Relaxed surfaces of NbFeAl (Amm2)

Miller indices refer to the conventional cell with roughly a = 8.2 Å, b = 5.0 Å, c = 8.5 Å. A slab's termination, or an adsorbate's site, needn't be the most stable one. Unless it was free, the lattice is the bulk crystal's, which may come from another functional.

A (100) slab (4 Al, 4 Fe and 4 Nb atoms, net moment 1.9 μB), relaxed in RPBE with the first 6 atoms held:
12
Lattice="4.9685 0 0 -2.4265 4.3357 0 0 0 21.3922" pbc="T T F"
Al -0.045 1.478 6.062
Al 1.23 3.653 6.062
Fe -1.3 3.675 6.392
Nb 2.519 1.436 7.736
Al -0.009 2.918 8.262
Nb 4.963 0.003 8.754
Fe 2.424 0.06 10.257
Fe 1.233 2.19 10.269
Fe 3.673 2.191 10.257
Nb 4.842 0.074 11.61
Nb 2.386 1.514 12.4
Al -0.078 2.959 12.459

A (100) slab (4 Al, 4 Fe and 4 Nb atoms, net moment 1.9 μB), relaxed in RPBE with the first 6 atoms held:
12
Lattice="4.9685 0 0 -2.4265 4.3357 0 0 0 21.3922" pbc="T T F"
Nb 2.444 1.48 6.483
Al -0.019 2.924 6.47
Nb 4.904 0.038 7.282
Fe 2.478 0.072 8.648
Fe 1.304 2.148 8.648
Fe 3.69 2.139 8.648
Nb -2.388 4.313 10.197
Al 0.051 2.883 10.6
Nb 2.511 1.441 11.208
Fe -1.281 3.664 12.479
Al -0.032 1.471 12.837
Al 1.242 3.645 12.837

A (100) slab with N added as an adsorbate (4 Al, 4 Fe, 1 N and 4 Nb atoms, net moment 2.6 μB), relaxed in RPBE with the first 6 atoms held:
13
Lattice="4.9685 0 0 -2.4265 4.3357 0 0 0 21.3922" pbc="T T F"
Al -0.045 1.478 6.062
Al 1.23 3.653 6.062
Fe -1.3 3.675 6.392
Nb 2.519 1.436 7.736
Al -0.009 2.918 8.262
Nb 4.963 0.003 8.754
Fe 2.422 0.092 10.227
Fe 1.25 2.182 10.242
Fe 3.646 2.191 10.252
Nb 4.849 0.093 11.706
Al -0.087 3.046 12.35
Nb 2.241 1.536 12.603
N 0.375 1.355 13.227

A (100) slab (8 Al, 8 Fe and 8 Nb atoms, net moment 6.4 μB), relaxed in r2SCAN with the first 8 atoms held:
24
Lattice="4.9478 0 0 -2.4393 4.3047 0 0 0 29.577" pbc="T T F"
Al -0.016 2.893 11.897
Nb 2.499 1.427 12.439
Al 0.048 1.379 14.005
Fe -1.19 3.577 14.005
Al 1.332 3.583 14.005
Nb 2.499 1.427 15.572
Al -0.016 2.893 16.114
Nb 4.946 0.001 16.586
Nb 2.386 1.493 7.731
Al -0.067 2.922 7.697
Nb 4.866 0.048 8.497
Fe 2.44 0.041 9.912
Fe 1.234 2.164 9.885
Fe 3.676 2.162 9.912
Nb 4.944 0.002 11.422
Fe 2.464 0.072 18.09
Fe 1.289 2.132 18.079
Fe 3.661 2.125 18.09
Nb 0 0 19.616
Al 0.014 2.875 20.029
Nb 2.466 1.446 20.701
Fe -1.271 3.624 21.951
Al -0.03 1.453 22.22
Al 1.229 3.614 22.22

A (011) slab (12 Al, 12 Fe and 12 Nb atoms, net moment 11.2 μB), relaxed in r2SCAN with the first 12 atoms held:
36
Lattice="4.9478 0 0 0 8.1816 0 0 0 26.9386" pbc="T T F"
Fe 1.228 0 11.695
Fe 3.789 0 11.701
Nb 0.01 2.525 12.405
Nb 0.01 5.657 12.405
Al 2.461 4.091 12.453
Fe 0.045 0 13.768
Nb 2.511 1.51 13.831
Nb 2.511 6.671 13.831
Fe 1.26 4.091 14.56
Al 3.685 4.091 14.554
Al 0.086 1.982 15.244
Al 0.086 6.199 15.244
Fe 1.337 0 7.516
Fe 3.849 0 7.633
Al 4.934 4.091 7.872
Nb 2.462 2.528 8.243
Nb 2.462 5.654 8.243
Fe 2.501 0 9.511
Nb 0.004 1.548 9.549
Nb 0.004 6.634 9.549
Fe 3.642 4.091 10.103
Al 1.112 4.091 10.189
Al 2.513 1.995 10.968
Al 2.513 6.187 10.968
Fe 1.335 0 16.014
Fe 3.737 0 16.01
Nb 2.516 2.506 16.669
Nb 2.516 5.676 16.669
Al 0.097 4.091 16.81
Fe 2.498 0 18.093
Nb 0.045 1.551 18.066
Nb 0.045 6.631 18.066
Fe 3.634 4.091 18.758
Al 1.14 4.091 19.142
Al 2.587 1.963 19.457
Al 2.587 6.218 19.457

A (110) slab (20 Al, 20 Fe and 20 Nb atoms, net moment 20.4 μB), relaxed in r2SCAN with the first 18 atoms held:
60
Lattice="8.5499 0 0 0 9.5792 0 0 0 25.4184" pbc="T T F"
Nb 2.834 2.156 10.831
Nb 4.277 6.994 10.86
Fe 7.104 3.494 11.645
Fe 8.52 8.284 11.645
Nb 4.277 9.573 12.431
Nb 2.834 4.832 12.46
Al 1.471 0.397 12.676
Al 4.928 2.831 12.735
Al 0.653 2.862 12.684
Al 5.746 5.295 12.742
Fe 6.454 7.661 12.667
Fe 2.179 7.61 12.751
Nb 7.109 0.861 12.958
Nb 0.003 5.698 12.988
Fe 2.829 2.198 13.773
Fe 4.245 6.988 13.773
Nb 7.109 3.536 14.588
Nb 0.003 8.278 14.559
Fe 7.159 6.014 7.606
Al 4.869 5.355 8.2
Al 0.837 5.508 8.225
Nb 4.195 2.504 8.426
Al 1.362 2.908 8.355
Al 5.686 7.867 8.385
Fe 6.577 0.702 8.517
Nb 2.883 7.482 8.494
Fe 2.065 0.547 8.566
Nb 7.063 3.513 8.819
Nb 8.488 8.157 8.881
Fe 2.842 4.758 9.435
Fe 4.24 0.003 9.486
Nb 8.532 1.284 10.317
Nb 7.133 6.107 10.33
Al 0.664 4.101 10.54
Al 4.931 4.216 10.51
Al 5.724 1.702 10.588
Al 1.461 6.531 10.643
Fe 2.165 8.918 10.557
Fe 6.434 8.893 10.601
Al 1.428 4.017 14.81
Fe 2.158 6.392 14.793
Al 5.737 8.72 14.792
Al 0.64 1.482 14.903
Al 4.941 1.563 14.879
Fe 6.448 6.34 14.857
Nb 4.237 4.358 15.072
Nb 2.841 9.176 15.086
Fe 8.503 5.73 15.921
Fe 7.117 0.858 16.06
Nb 4.298 6.933 16.517
Nb 2.8 2.347 16.579
Fe 2.137 5.035 16.916
Fe 6.405 5.1 16.878
Nb 8.511 3.146 17.004
Al 1.478 7.455 16.993
Nb 7.189 7.854 16.987
Al 4.799 0.068 17.125
Al 5.687 2.67 17.102
Al 0.772 0.349 17.173
Fe 4.219 4.591 17.826

A (120) slab (20 Al, 20 Fe and 20 Nb atoms, net moment 20.7 μB), relaxed in r2SCAN with the first 21 atoms held:
60
Lattice="8.5499 0 0 4.2749 8.5524 0 0 0 26.6483" pbc="T T F"
Nb 4.277 0.719 11.357
Al 1.471 1.171 11.495
Nb 7.109 1.69 11.653
Fe 2.829 3.188 12.109
Fe 10.729 7.478 12.062
Fe 6.454 7.45 12.156
Nb 7.109 4.686 12.565
Al 10.021 5.205 12.723
Nb 4.277 5.656 12.861
Al 4.928 2.834 13.272
Al 9.203 2.816 13.329
Fe 8.52 7.101 13.3
Nb 4.277 8.546 13.74
Al 5.746 0.445 13.878
Nb 2.834 0.964 14.036
Fe 6.454 6.753 14.445
Fe 7.104 2.462 14.492
Fe 10.729 6.724 14.539
Nb 2.834 3.96 14.948
Al 5.746 4.479 15.106
Nb 8.552 4.931 15.244
Fe 1.9 0.448 7.585
Al 9.985 6.622 7.958
Nb 7.166 6.14 8.075
Al 9.336 4.151 8.336
Al 4.813 4.425 8.339
Nb 4.29 7.191 8.404
Fe 8.458 8.505 8.659
Al 5.695 1.914 8.978
Nb 8.522 1.499 9.142
Nb 2.83 2.375 9.385
Fe 7.12 3.934 9.552
Fe 6.418 8.167 9.738
Fe 10.711 8.195 9.72
Nb 2.845 5.377 10.193
Al 5.737 5.881 10.405
Nb 8.547 6.346 10.486
Al 9.195 3.6 10.827
Al 4.949 3.511 10.883
Fe 4.233 7.825 10.952
Fe 4.24 6.381 15.649
Al 9.207 2.15 15.718
Al 4.938 2.056 15.794
Nb 8.514 7.858 16.11
Al 5.715 8.332 16.194
Nb 7.123 0.247 16.423
Fe 6.402 6.04 16.863
Fe 10.725 6.041 16.878
Fe 2.836 1.742 16.962
Nb 7.105 3.235 17.337
Nb 4.27 4.243 17.44
Al 10.017 3.778 17.56
Fe 8.46 5.665 17.909
Al 0.815 1.323 18.312
Al 4.84 1.516 18.324
Nb 4.204 7.169 18.265
Nb 7.096 7.913 18.51
Al 9.908 7.584 18.687
Fe 7.129 1.004 19.015
Fe 6.153 5.21 19.011
